Relaxed surfaces of Br13Cs12 (C2/m)

Miller indices refer to the conventional cell with roughly a = 12.0 Å, b = 8.6 Å, c = 40.1 Å, beta = 91.6°. A slab's termination, or an adsorbate's site, needn't be the most stable one. Unless it was free, the lattice is the bulk crystal's, which may come from another functional.

A (001) slab (26 Br and 24 Cs atoms), relaxed in r2SCAN+rVV10 with the first 40 atoms held:
50
Lattice="7.349 0 0 2.3472 6.9641 0 0 0 54.1206" pbc="T T F"
Cs 5.99 1.644 12.673
Br 2.32 1.667 12.742
Cs 3.471 5.152 12.673
Br 7.089 5.092 12.798
Br 4.759 3.418 15.707
Cs 8.431 3.373 15.74
Cs 5.889 6.913 15.74
Br 9.56 6.866 15.698
Cs 5.986 1.661 18.736
Cs 3.486 5.142 18.736
Br 7.161 5.143 18.749
Br 2.311 1.66 18.753
Br 4.734 3.4 21.757
Cs 8.409 3.403 21.763
Cs 5.911 6.882 21.763
Br 9.585 6.884 21.757
Br 2.312 1.661 24.778
Cs 5.986 1.66 24.776
Cs 3.486 5.143 24.776
Br 7.16 5.143 24.778
Br 4.736 3.402 27.793
Cs 8.411 3.402 27.794
Cs 5.91 6.884 27.794
Br 9.584 6.884 27.793
Br 2.312 1.661 30.811
Cs 5.987 1.661 30.809
Cs 3.486 5.143 30.809
Br 7.161 5.143 30.811
Br 4.737 3.402 33.825
Cs 8.411 3.402 33.828
Cs 5.91 6.884 33.828
Br 9.585 6.884 33.825
Br 2.314 1.662 36.846
Cs 5.989 1.659 36.841
Cs 3.485 5.145 36.841
Br 7.16 5.142 36.846
Br 4.738 3.403 39.85
Cs 8.412 3.402 39.867
Cs 5.91 6.885 39.867
Br 9.584 6.884 39.854
Br 9.256 6.648 8.321
Br 8.169 5.867 10.302
Br 2.312 1.661 42.889
Cs 5.987 1.662 42.885
Cs 3.487 5.143 42.885
Br 7.162 5.144 42.89
Br 4.738 3.403 45.887
Cs 8.412 3.403 45.863
Cs 5.911 6.885 45.863
Br 9.586 6.885 45.889

A (11-1) slab (52 Br and 48 Cs atoms), relaxed in r2SCAN+rVV10:
100
Lattice="7.349 0 0 1.4647 40.6971 0 0 0 29.8263" pbc="T T F"
Cs 3.977 24.478 8.224
Br 7.679 24.46 8.194
Br 2.986 33.687 8.523
Cs 6.648 33.711 8.555
Cs 1.538 9.248 8.838
Br 5.245 9.25 8.805
Br 7.787 18.462 9.135
Cs 4.091 18.473 9.175
Br 3.117 27.672 9.471
Cs 6.797 27.652 9.501
Br 5.704 3.389 9.554
Cs 2.276 36.936 9.764
Br 5.912 36.891 9.783
Cs 2.118 3.166 9.899
Cs 4.335 12.446 10.102
Br 0.659 12.456 10.073
Br 3.238 21.722 10.346
Cs 6.939 21.72 10.351
Br 5.813 30.941 10.662
Cs 2.163 30.957 10.664
Br 6.726 1.051 10.804
Br 0.878 6.449 10.934
Cs 4.564 6.56 11.008
Br 3.307 15.731 11.271
Cs 7.011 15.733 11.276
Cs 1.841 24.978 11.668
Br 5.516 24.973 11.656
Cs 4.445 34.183 11.951
Br 8.121 34.206 11.982
Br 1.996 39.887 11.957
Br 3.077 9.773 12.257
Cs 6.759 9.785 12.283
Cs 1.875 19.006 12.577
Br 5.553 19 12.567
Cs 4.377 28.217 12.893
Br 8.051 28.216 12.897
Br 3.23 3.821 13.17
Cs 6.879 3.78 13.201
Br 3.252 37.386 13.25
Cs 6.896 37.47 13.169
Cs 1.91 13.022 13.502
Br 5.582 13.014 13.495
Cs 4.382 22.246 13.806
Br 8.052 22.247 13.814
Br 3.202 31.466 14.126
Cs 6.882 31.474 14.106
Br 5.618 7.041 14.426
Cs 1.942 7.053 14.407
Br 0.72 16.277 14.724
Cs 4.4 16.277 14.718
Br 3.092 25.503 15.103
Cs 6.761 25.504 15.108
Cs 1.87 34.727 15.42
Br 5.543 34.739 15.401
Br 0.61 10.314 15.7
Cs 4.279 10.306 15.72
Br 3.109 19.533 16.012
Cs 6.779 19.534 16.02
Cs 1.902 28.758 16.324
Br 5.579 28.766 16.331
Br 0.56 4.395 16.577
Cs 4.282 38 16.626
Cs 4.265 4.31 16.657
Br 7.931 37.96 16.657
Br 3.109 13.564 16.929
Cs 6.784 13.563 16.933
Cs 1.937 22.774 17.249
Br 5.608 22.78 17.26
Cs 4.402 31.995 17.543
Br 8.084 32.007 17.57
Br 3.039 7.574 17.844
Br 1.816 1.893 17.869
Cs 6.716 7.598 17.875
Cs 1.97 16.802 18.159
Br 5.645 16.807 18.17
Cs 4.15 26.048 18.55
Br 7.854 26.049 18.555
Cs 6.597 35.221 18.818
Br 2.934 35.332 18.892
Br 2.97 0.032 19.023
Cs 1.649 10.824 19.162
Br 5.348 10.839 19.164
Cs 4.222 20.06 19.475
Br 7.923 20.058 19.48
Cs 6.826 29.334 19.725
Br 3.153 29.324 19.754
Cs 1.693 38.614 19.928
Br 5.248 4.889 20.043
Cs 1.535 4.844 20.062
Cs 4.364 14.128 20.326
Br 5.457 38.391 20.272
Br 0.695 14.108 20.355
Br 3.374 23.318 20.691
Cs 7.07 23.308 20.652
Cs 2.274 32.532 20.989
Br 5.916 32.531 21.021
Br 0.826 8.094 21.303
Cs 4.513 8.069 21.272
Br 3.482 17.321 21.632
Cs 7.184 17.302 21.602

A (11-6) slab (78 Br and 72 Cs atoms), relaxed in r2SCAN+rVV10 with the first 58 atoms held:
150
Lattice="7.349 0 0 -1.4973 57.5288 0 0 0 30.5916" pbc="T T F"
Br 3.193 8.316 12.499
Cs 6.868 8.305 12.512
Cs -0.71 30.059 12.667
Br 2.965 30.058 12.668
Cs 1.867 17.507 13.058
Br 5.542 17.508 13.057
Cs 1.638 39.261 13.213
Br 5.313 39.25 13.226
Br 0.746 4.924 13.456
Cs 4.424 4.986 13.459
Br 0.54 26.705 13.608
Cs 4.215 26.705 13.609
Br 0.302 48.427 13.788
Cs 3.981 48.492 13.754
Br 4.074 52.134 13.872
Br 3.119 14.153 14.001
Cs 6.793 14.154 13.995
Cs -0.785 35.9 14.161
Br 2.889 35.906 14.158
Br 5.625 1.628 14.291
Cs 2.006 1.583 14.422
Cs 1.79 23.352 14.549
Br 5.465 23.351 14.55
Cs 1.54 45.112 14.74
Br 5.212 45.102 14.685
Br 0.694 10.805 14.936
Cs 4.368 10.795 14.944
Br 0.464 32.548 15.102
Cs 4.138 32.55 15.1
Br 3.041 19.999 15.49
Cs 6.715 19.997 15.491
Cs -0.864 41.752 15.647
Br 2.81 41.743 15.656
Cs 1.965 7.435 15.851
Br 5.642 7.445 15.907
Cs 1.714 29.195 16.042
Br 5.389 29.196 16.042
Cs 1.498 50.964 16.17
Br 5.229 50.92 16.301
Br 0.615 16.642 16.433
Cs 4.29 16.648 16.431
Br 0.386 38.395 16.59
Cs 4.06 38.393 16.596
Br 6.779 0.414 16.72
Br 3.203 4.12 16.803
Cs 6.873 4.056 16.837
Br 2.964 25.842 16.983
Cs 6.639 25.843 16.982
Cs -0.92 47.561 17.133
Br 2.758 47.623 17.136
Cs 1.867 13.286 17.378
Br 5.54 13.297 17.365
Cs 1.637 35.041 17.534
Br 5.312 35.039 17.535
Br 0.54 22.49 17.923
Cs 4.214 22.488 17.925
Br 0.311 44.231 18.093
Cs 3.985 44.242 18.08
Br -0.691 45.7 7.724
Cs -0.131 12.459 8.211
Br 3.519 12.482 8.189
Br 3.322 34.251 8.346
Cs -0.325 34.217 8.358
Br 5.843 21.699 8.735
Cs 2.193 21.68 8.763
Br 5.584 43.266 8.84
Cs 2.014 43.652 8.838
Br 0.793 9.153 9.153
Cs 4.468 9.162 9.164
Br 1.805 53.158 9.215
Br 0.602 30.919 9.301
Cs 4.274 30.935 9.331
Br 3.107 18.381 9.704
Cs 6.778 18.396 9.732
Br 3.01 40.229 9.814
Cs -0.654 40.074 9.914
Cs 1.868 5.801 10.127
Br 5.546 5.796 10.081
Cs 1.139 56.551 10.132
Cs 1.715 27.592 10.284
Br 5.391 27.584 10.251
Br 4.765 56.397 10.403
Br 0.526 15.015 10.589
Cs 4.177 15.008 10.595
Br 0.346 36.753 10.751
Cs 3.981 36.784 10.752
Cs 6.46 2.383 10.911
Br 2.813 2.413 10.997
Br 2.846 24.223 11.141
Cs 6.496 24.22 11.147
Cs -1.065 53.156 11.18
Cs -0.731 46.014 11.303
Br 2.948 45.924 11.383
Cs 1.987 11.643 11.575
Br 5.659 11.646 11.578
Cs 1.777 33.392 11.744
Br 5.451 33.408 11.728
Br 2.834 52.697 11.662
Cs 4.318 20.848 12.134
Br 0.644 20.853 12.129
Br 0.429 42.613 12.236
Cs 4.095 42.627 12.336
Br -0.058 55.61 13.539
Cs 3.531 55.733 13.78
Cs 5.825 54.343 16.812
Br 2.066 54.467 17.052
Cs 6.758 9.921 18.256
Br 3.076 9.934 18.356
Cs -0.814 31.7 18.458
Br 2.86 31.695 18.462
Cs 1.727 19.155 18.847
Br 5.403 19.139 18.863
Br -0.826 57.379 18.93
Cs 1.518 40.904 19.016
Br 5.194 40.902 19.013
Br 0.556 6.623 19.208
Cs 4.235 6.533 19.288
Cs 4.357 28.327 19.445
Cs 3.072 56.92 19.411
Br 0.658 28.324 19.451
Br 0.691 50.134 19.595
Cs 4.393 50.164 19.681
Br 3.159 15.794 19.841
Cs 6.873 15.763 19.839
Cs -0.672 37.539 19.996
Br 2.978 37.533 20.003
Br 4.592 53.68 20.189
Cs 1.79 24.955 20.308
Br 5.462 24.963 20.34
Cs 1.636 46.747 20.464
Br 5.307 46.751 20.51
Cs 0.868 53.525 20.46
Cs 4.159 12.474 20.678
Br 0.494 12.319 20.777
Br 0.398 34.166 20.888
Cs 4.076 34.152 20.86
Br 2.903 21.629 21.29
Cs 6.58 21.612 21.261
Cs -0.963 43.385 21.427
Br 2.711 43.394 21.438
Br 0.202 56.919 21.377
Cs 1.491 8.895 21.754
Br 5.269 9.282 21.751
Cs 1.311 30.867 21.828
Br 5.011 30.848 21.857
Br 0.182 18.297 22.245
Cs 3.829 18.331 22.233
Br -0.014 40.065 22.403
Cs 3.635 40.088 22.38
Br 4.195 6.847 22.868

A (11-6) slab (130 Br and 120 Cs atoms), relaxed in r2SCAN+rVV10 with the first 58 atoms held:
250
Lattice="7.349 0 0 -1.4973 57.5288 0 0 0 40.3248" pbc="T T F"
Cs 1.867 13.286 17.378
Br 5.54 13.297 17.365
Cs 1.637 35.041 17.534
Br 5.312 35.039 17.535
Br 0.54 22.49 17.923
Cs 4.214 22.488 17.925
Br 0.311 44.231 18.093
Cs 3.985 44.242 18.08
Br 3.093 9.905 18.322
Cs 6.771 9.968 18.325
Cs -0.787 31.686 18.476
Br 2.887 31.687 18.475
Cs -1.021 53.473 18.621
Br 2.649 53.408 18.655
Br -0.927 57.115 18.738
Cs 1.791 19.136 18.862
Br 5.466 19.134 18.868
Cs 1.562 40.881 19.027
Br 5.237 40.887 19.025
Br 0.623 6.609 19.157
Cs 4.354 6.565 19.288
Br 0.463 28.333 19.417
Cs 4.138 28.333 19.416
Br 0.21 50.084 19.551
Cs 3.887 50.093 19.607
Br 3.041 15.786 19.803
Cs 6.715 15.777 19.811
Cs -0.864 37.531 19.967
Br 2.811 37.53 19.969
Cs 1.713 24.979 20.358
Br 5.388 24.98 20.356
Cs 1.484 46.734 20.514
Br 5.157 46.724 20.522
Cs 4.312 12.417 20.718
Br 0.64 12.426 20.773
Br 0.387 34.178 20.908
Cs 4.061 34.177 20.909
Cs 3.845 55.946 21.036
Br 0.227 55.901 21.168
Br 2.962 21.623 21.3
Cs 6.637 21.629 21.298
Cs -0.942 43.374 21.463
Br 2.733 43.376 21.457
Br 1.777 5.395 21.587
Cs 1.871 9.037 21.704
Br 5.55 9.102 21.67
Cs 1.637 30.824 21.849
Br 5.311 30.823 21.85
Cs 1.428 52.543 22
Br 5.105 52.605 22.002
Br 0.539 18.279 22.232
Cs 4.214 18.268 22.245
Br 0.31 40.021 22.402
Cs 3.985 40.022 22.4
Br 2.887 27.471 22.79
Cs 6.562 27.47 22.791
Cs -1.017 49.224 22.947
Br 2.658 49.213 22.959
Br -0.718 45.716 7.748
Cs -0.25 12.176 8.275
Br 3.401 12.194 8.266
Cs -0.339 34.204 8.368
Br 3.309 34.241 8.355
Br 1.211 53.886 8.579
Cs 2.119 21.576 8.778
Br 5.769 21.599 8.757
Cs 1.987 43.663 8.846
Br 5.562 43.288 8.873
Br 0.666 8.848 9.247
Cs 4.34 8.85 9.244
Br 0.578 30.905 9.311
Cs 4.251 30.917 9.338
Br 3.031 18.263 9.711
Cs 6.7 18.274 9.733
Br 3.019 40.257 9.834
Cs -0.644 40.091 9.926
Br 5.398 5.434 10.234
Cs 1.709 5.453 10.26
Cs 1.67 27.565 10.282
Br 5.348 27.562 10.252
Br 0.414 14.849 10.56
Cs 4.062 14.842 10.565
Br 2.132 52.817 10.584
Br 0.343 36.762 10.744
Cs 3.976 36.789 10.74
Cs 6.39 1.941 11.147
Br 2.774 24.178 11.115
Cs 6.423 24.171 11.121
Br 2.7 2.058 11.248
Cs -0.772 46.083 11.312
Br 2.907 45.941 11.391
Cs 1.891 11.418 11.619
Br 5.566 11.418 11.616
Cs 1.769 33.383 11.747
Br 5.441 33.402 11.732
Cs 1.677 56.099 11.722
Br 5.385 55.915 12.022
Br 0.59 20.775 12.126
Cs 4.265 20.765 12.134
Br 0.433 42.651 12.248
Cs 4.112 42.658 12.353
Br 3.043 8.049 12.571
Cs 6.709 8.029 12.586
Cs -0.738 30.043 12.676
Br 2.939 30.045 12.675
Cs -0.774 52.353 12.73
Cs 1.791 17.406 13.049
Br 3.015 51.94 12.979
Br 5.467 17.414 13.051
Cs 1.674 39.288 13.227
Br 5.341 39.265 13.213
Br 0.47 4.582 13.601
Cs 4.158 4.65 13.589
Br 0.475 26.685 13.601
Cs 4.149 26.678 13.598
Cs 3.825 48.507 13.739
Br 0.148 48.677 13.697
Br 3.036 14.044 13.977
Cs 6.708 14.036 13.956
Cs -0.795 35.905 14.142
Br 2.882 35.919 14.136
Br 5.186 1.181 14.433
Cs 1.72 23.316 14.513
Br 5.397 23.323 14.525
Cs 1.689 1.119 14.639
Cs 1.548 45.164 14.708
Br 5.253 45.155 14.729
Br 0.641 10.678 14.971
Cs 4.315 10.672 14.969
Br 0.474 32.548 15.107
Cs 4.149 32.545 15.108
Br 0.435 54.714 15.153
Cs 4.036 54.765 15.248
Br 3.017 19.962 15.49
Cs 6.694 19.953 15.489
Cs -0.844 41.774 15.655
Br 2.821 41.763 15.654
Cs 1.868 7.285 15.886
Br 5.535 7.308 15.957
Cs 1.694 29.183 16.044
Br 5.367 29.188 16.043
Br 5.134 51.157 16.092
Cs 1.448 51.118 16.197
Br 0.588 16.607 16.425
Cs 4.265 16.613 16.417
Br 0.4 38.401 16.581
Cs 4.076 38.399 16.597
Br 6.488 0.337 16.875
Br 3.064 3.944 16.949
Cs 6.752 3.951 16.98
Br 2.941 25.832 16.979
Cs 6.617 25.829 16.972
Cs -0.97 47.693 17.087
Br 2.706 47.667 17.113
Cs 1.82 14.817 23.237
Br 5.493 14.844 23.212
Cs 2.944 1.03 23.345
Br 5.258 36.678 23.346
Br 6.632 1.037 23.376
Br 3.208 4.645 23.45
Cs 1.582 36.681 23.353
Br 0.45 24.11 23.744
Cs 4.123 24.111 23.728
Br 0.261 45.903 23.9
Cs 3.934 45.897 23.908
Cs 6.751 11.392 24.128
Br 3.065 11.353 24.233
Cs -0.844 33.327 24.28
Br 2.832 33.323 24.282
Cs -1.018 55.225 24.439
Br 2.664 55.202 24.367
Cs 1.694 20.736 24.67
Br 5.378 20.747 24.671
Br 5.182 42.548 24.835
Cs 1.505 42.557 24.836
Cs 4.163 7.745 25.076
Br 0.415 7.796 25.172
Br 0.375 29.962 25.218
Cs 4.05 29.965 25.217
Br 0.209 51.832 25.354
Cs 3.884 51.838 25.356
Cs 6.651 17.346 25.616
Br 2.946 17.355 25.596
Cs 0.658 3.862 25.686
Cs -0.871 39.195 25.811
Br 2.802 39.187 25.8
Br 4.51 3.8 25.892
Cs 1.645 26.605 26.182
Br 5.317 26.591 26.189
Br 5.163 48.466 26.348
Cs 1.49 48.474 26.369
Br 0.702 13.833 26.628
Cs 4.374 14.004 26.586
Cs 5.538 0.331 26.736
Br 1.877 0.4 26.724
Br 0.375 35.825 26.724
Cs 4.049 35.832 26.727
Br 2.858 23.245 27.111
Cs 6.524 23.222 27.098
Br 5.183 10.571 27.346
Cs -0.941 45.104 27.276
Br 2.732 45.096 27.274
Cs 1.624 10.158 27.595
Cs 1.588 32.468 27.648
Br 5.26 32.466 27.65
Cs 1.49 54.481 27.739
Br 5.156 54.461 27.754
Cs 4.087 19.852 27.972
Br 0.417 19.859 28.076
Br 0.26 41.736 28.199
Cs 3.934 41.745 28.191
Br 2.814 6.595 28.303
Cs 6.522 6.411 28.603
Br 2.758 29.108 28.593
Cs 6.43 29.128 28.577
Cs -1.041 51.092 28.706
Br 2.633 51.092 28.708
Br 5.292 16.57 28.934
Cs 1.622 16.427 29.013
Br 6.996 2.923 29.077
Cs 3.307 3.04 29.178
Cs 1.776 38.34 29.204
Br 5.424 38.332 29.209
Br 0.507 25.748 29.581
Cs 4.223 25.721 29.585
Br 6.067 9.693 29.741
Br 0.436 47.662 29.764
Cs 4.137 47.668 29.76
Cs -0.82 34.946 30.043
Br 2.851 34.948 30.072
Cs -0.859 57.057 30.064
Br 2.801 57.077 30.091
Cs 1.494 22.419 30.399
Br 5.18 22.253 30.491
Cs 1.499 44.237 30.592
Br 5.168 44.247 30.613
Br 0.272 31.605 31.014
Cs 3.948 31.594 30.987
Br 0.184 53.663 31.078
Cs 3.859 53.661 31.081
Cs 6.211 18.847 31.479
Br 2.637 19.222 31.452
Cs 6.079 40.934 31.547
Br 2.43 40.911 31.568
Br 6.988 8.624 31.746
Cs 1.189 28.306 31.957
Br 4.89 28.269 31.97
Cs 1.1 50.335 32.05
Br 4.798 50.316 32.059
Br 1.568 16.794 32.577

A (313) slab (78 Br and 72 Cs atoms), relaxed in r2SCAN+rVV10 with the first 52 atoms held:
150
Lattice="14.1789 0 0 -5.483 41.9018 0 0 0 27.4207" pbc="T T F"
Br 3.047 2.922 11.653
Br 2.456 5.22 12.305
Cs 8.996 7.926 12.784
Br 1.858 8.065 12.812
Cs 3.871 11.124 12.787
Br 10.916 11.088 12.81
Cs -1.306 14.249 12.794
Br 5.783 14.266 12.79
Br 0.637 17.402 12.81
Cs 7.73 17.408 12.807
Cs 2.583 20.552 12.822
Br 9.672 20.555 12.822
Cs -2.562 23.702 12.837
Br 4.527 23.701 12.837
Cs 0.425 0.728 12.918
Br 7.493 0.664 12.946
Cs 6.472 26.85 12.852
Br -0.618 26.851 12.852
Cs 1.327 30 12.867
Br 8.416 29.998 12.867
Cs -3.816 33.145 12.884
Br 3.27 33.151 12.883
Br -1.874 36.291 12.9
Cs 5.216 36.303 12.895
Cs 0.103 39.437 12.931
Br 7.148 39.472 12.932
Cs 12.856 8.431 14.503
Br 5.788 8.496 14.475
Br 0.65 11.59 14.489
Cs 7.695 11.624 14.49
Cs 2.582 14.758 14.525
Br 9.672 14.77 14.521
Br 4.528 17.91 14.538
Cs 11.614 17.916 14.537
Br 11.423 1.095 14.608
Cs 4.285 1.233 14.637
Br -0.618 21.063 14.553
Cs 6.471 21.061 14.554
Cs 1.326 24.211 14.568
Br 8.416 24.21 14.569
Br 3.271 27.36 14.583
Cs 10.36 27.359 14.584
Br -1.874 30.506 14.599
Cs 5.215 30.509 14.598
Cs 0.068 33.654 14.614
Br 7.161 33.659 14.611
Br 2.015 36.795 14.631
Cs 9.104 36.812 14.627
Cs 3.927 39.937 14.634
Br -3.118 39.974 14.61
Br 10.825 3.939 15.116
Br 10.234 6.238 15.768
Br 4.223 40.941 7.964
Cs 6.106 38.198 9.224
Br 3.034 9.89 9.342
Cs 10.157 10.024 9.324
Cs 4.993 13.031 9.331
Br 12.114 13.139 9.317
Br 6.957 16.175 9.341
Br 1.826 19.349 9.347
Cs 1.026 41.071 9.299
Cs -0.126 16.213 9.37
Cs 8.901 19.317 9.379
Cs 3.755 22.467 9.395
Br 10.85 22.472 9.357
Cs -1.4 25.598 9.403
Br 5.703 25.619 9.372
Br 0.546 28.746 9.383
Cs 7.625 28.74 9.417
Cs 2.457 31.859 9.413
Br 9.566 31.872 9.395
Cs -2.74 34.979 9.419
Br 4.369 34.971 9.409
Br -0.816 38.061 9.421
Cs 1.036 6.929 9.532
Br 8.163 7.114 9.46
Br 8.118 41.229 9.721
Br 12.242 7.743 10.967
Br 7.106 10.749 11.007
Cs 0.017 10.84 11.02
Br 2.001 13.89 11.019
Br 11.03 17.028 11.044
Cs 5.134 7.616 11.077
Cs 9.1 13.904 11.058
Cs 3.951 17.054 11.058
Cs -1.187 20.196 11.07
Br 5.89 20.167 11.051
Br 0.742 23.316 11.068
Cs 7.845 23.338 11.081
Cs 2.698 26.482 11.096
Br 9.772 26.456 11.083
Cs -2.455 29.616 11.111
Br 4.62 29.603 11.1
Br -0.545 32.729 11.113
Cs 6.574 32.772 11.121
Cs 1.391 35.864 11.138
Br 8.443 35.898 11.112
Br 3.614 0.118 11.178
Cs 10.531 0.257 11.165
Cs -3.777 38.96 11.165
Br 3.263 38.943 11.256
Br 9.667 9.041 16.242
Br 4.535 12.118 16.165
Cs 8.147 1.543 16.344
Cs 2.75 8.902 16.256
Cs 11.575 12.101 16.255
Br -0.645 15.163 16.309
Cs 6.407 15.197 16.283
Cs 1.224 18.29 16.3
Br 8.343 18.332 16.308
Cs 10.253 21.445 16.309
Br 3.178 21.458 16.321
Br -1.974 24.605 16.338
Cs 5.1 24.579 16.325
Cs -0.047 27.724 16.34
Br 7.056 27.745 16.353
Br 1.908 30.894 16.37
Cs 8.985 30.865 16.351
Br -3.232 34.033 16.377
Cs 3.847 34.007 16.362
Cs -1.302 37.157 16.363
Br 5.797 37.171 16.402
Cs 7.781 40.221 16.401
Br 0.692 40.312 16.414
Br 1.039 1.416 16.453
Br -0.32 9.832 17.7
Cs 12.245 2.231 17.889
Br 5.118 2.045 17.96
Br 8.614 13 17.999
Br 3.429 16.091 18.012
Cs 10.538 16.082 18.002
Br -1.768 19.189 18.026
Cs 5.341 19.202 18.008
Cs 0.173 22.321 18.004
Br 7.252 22.315 18.038
Br 2.095 25.442 18.048
Cs 9.198 25.463 18.018
Cs 4.043 28.594 18.026
Cs -1.103 31.744 18.041
Cs 6.772 9.99 18.122
Br -3.052 28.589 18.064
Br 5.972 31.712 18.074
Cs 7.924 34.848 18.05
Br 0.841 34.886 18.08
Br -4.316 37.923 18.104
Cs 2.805 38.03 18.09
Cs -2.359 41.037 18.096
Br 4.764 41.171 18.079
Cs 1.692 12.863 18.197
Br 3.575 10.12 19.457

A (31-2) slab (78 Br and 72 Cs atoms), relaxed in r2SCAN+rVV10 with the first 58 atoms held:
150
Lattice="14.1789 0 0 -1.8333 40.6822 0 0 0 26.7476" pbc="T T F"
Cs 2.344 21.347 11.375
Br 9.433 21.348 11.376
Cs 12.602 33.538 11.424
Br 5.557 33.58 11.418
Cs 1.12 6.038 11.757
Br 8.164 5.996 11.762
Br 4.288 18.228 11.805
Cs 11.377 18.229 11.805
Br 0.399 30.423 11.87
Cs 7.49 30.436 11.871
Br 3.036 2.942 12.165
Cs 10.104 2.872 12.163
Cs 6.232 15.108 12.235
Br 13.322 15.11 12.235
Cs 2.342 27.307 12.298
Br 9.434 27.313 12.298
Br 7.482 0.348 12.374
Cs 1.085 11.993 12.664
Br 8.177 11.987 12.663
Br 4.288 24.189 12.729
Cs 11.378 24.191 12.729
Br 0.436 36.317 12.703
Cs 7.478 36.43 12.788
Br 3.031 8.88 13.097
Cs 10.121 8.863 13.093
Br -0.857 21.072 13.159
Cs 6.233 21.071 13.159
Cs 2.376 33.256 13.237
Br 9.421 33.288 13.253
Br 12.077 5.735 13.495
Cs 4.944 5.766 13.511
Cs 1.087 17.952 13.589
Br 8.177 17.951 13.589
Br 4.289 30.143 13.651
Cs 11.378 30.159 13.654
Cs 14.021 2.593 13.96
Br 6.884 2.706 14.045
Br 3.032 14.834 14.019
Cs 10.121 14.832 14.018
Br -0.857 27.036 14.085
Cs 6.235 27.03 14.083
Cs 4.978 11.716 14.45
Br 12.065 11.71 14.449
Br -0.162 38.675 14.373
Cs 1.088 23.915 14.513
Br 8.177 23.913 14.512
Br 4.284 36.081 14.582
Cs 11.395 36.151 14.584
Cs -0.17 8.587 14.876
Br 6.921 8.6 14.878
Br 3.032 20.795 14.943
Cs 10.121 20.794 14.942
Br -0.844 33.027 14.985
Cs 6.2 32.985 14.991
Br 1.763 5.442 15.329
Cs 8.897 5.485 15.324
Cs 4.976 17.676 15.372
Br 12.066 17.675 15.372
Br 0.462 6.548 8.249
Cs 7.498 6.627 8.289
Cs 3.756 18.754 8.331
Br 10.826 18.786 8.265
Cs -0.138 30.951 8.374
Br 6.948 31.047 8.37
Cs 1.981 3.438 8.695
Br 9.146 3.685 8.736
Br 5.54 15.815 8.67
Cs 12.611 15.837 8.703
Br 1.648 28.001 8.733
Cs 8.715 28.059 8.759
Br 0.295 12.741 9.063
Cs 7.38 12.773 9.101
Cs 3.504 24.998 9.147
Br 10.584 24.968 9.113
Br 6.673 36.971 9.198
Cs 1.989 9.522 9.358
Br 9.132 9.547 9.391
Br 5.294 21.738 9.394
Cs 12.302 21.768 9.385
Br 3.559 0.358 9.621
Br 1.57 33.671 9.646
Cs 8.599 33.923 9.579
Br 4.356 6.298 9.826
Cs 11.554 6.175 9.86
Br 0.59 18.519 9.866
Cs 7.722 18.518 9.873
Br 10.868 30.702 9.936
Cs 3.815 30.727 9.951
Cs 6.075 2.911 10.403
Cs 2.439 15.21 10.449
Br 9.518 15.265 10.436
Cs 12.73 27.43 10.52
Br 5.635 27.464 10.494
Br 13.298 2.819 10.574
Cs 3.467 36.547 10.734
Br 4.339 12.128 10.825
Cs 11.441 12.097 10.841
Br 6.166 39.121 10.793
Br 0.455 24.342 10.875
Cs 7.559 24.328 10.903
Cs -1.12 39.331 10.916
Br 10.695 36.629 11.091
Br 13.302 9.103 11.395
Cs 6.206 9.101 11.453
Cs 1.114 29.922 15.295
Br 8.197 29.92 15.353
Br 10.804 2.394 15.656
Cs -0.239 14.695 15.845
Cs 6.606 40.374 15.831
Br 6.865 14.681 15.873
Br 2.981 26.895 15.922
Cs 10.057 26.926 15.907
Cs 3.853 2.476 16.013
Br -0.68 40.584 15.955
Cs 8.769 11.593 16.227
Br 8.201 36.204 16.174
Br 1.685 11.559 16.253
Cs 4.881 23.812 16.299
Br 11.981 23.758 16.312
Cs 1.245 36.112 16.345
Cs 3.505 8.296 16.797
Br 10.631 8.321 16.812
Cs -0.402 20.505 16.875
Br 6.73 20.503 16.882
Br 2.964 32.725 16.922
Cs 9.945 32.848 16.887
Br 5.75 5.352 17.102
Br 3.761 38.665 17.127
Cs 12.9 5.1 17.169
Br 2.026 17.285 17.354
Cs 9.197 17.255 17.362
Cs 5.331 29.501 17.39
Br 12.367 29.476 17.357
Br 0.647 2.052 17.55
Cs 3.816 14.025 17.601
Br 10.915 14.055 17.635
Cs -0.06 26.25 17.646
Br 7.025 26.282 17.685
Br 5.672 11.022 18.014
Cs 12.784 10.964 17.988
Cs 8.888 23.186 18.045
Br 12.353 35.338 18.011
Br 1.78 23.208 18.078
Cs 5.339 35.585 18.053
Br 0.372 7.976 18.378
Cs 7.458 8.072 18.374
Cs 3.564 20.269 18.417
Br 10.673 20.237 18.482
Cs -0.178 32.396 18.458
Br 6.858 32.475 18.499
